Relaxed structures from a DFT study of gaseous HfH2Cl; name: chlorodihydridohafnium

They can include metastable forms and fragments. An ion may have rearranged or come apart. Learned potentials proposed many of the starting structures.

The neutral form of HfH2Cl (1 Cl, 2 H and 1 Hf atoms, doublet), relaxed in ωB97X-D3(BJ):
4
pbc="F F F"
Hf -0.066 -0.069 -0.035
H 0.329 -1.903 0.067
H -1.78 0.44 -0.612
Cl 1.517 1.532 0.581

The cation of HfH2Cl (1 Cl, 2 H and 1 Hf atoms, charge +1, singlet), relaxed in ωB97X-D3(BJ):
4
pbc="F F F"
Hf 0.08 -0.062 -0.625
H 0.235 -1.65 0.189
H -1.6 0.445 -0.259
Cl 1.286 1.267 0.696

The anion of HfH2Cl (1 Cl, 2 H and 1 Hf atoms, charge -1, singlet), relaxed in ωB97X-D3(BJ):
4
pbc="F F F"
Hf 0.048 0.051 0.023
H 0.045 -1.889 -0.045
H -1.775 0.138 -0.64
Cl 1.681 1.7 0.662
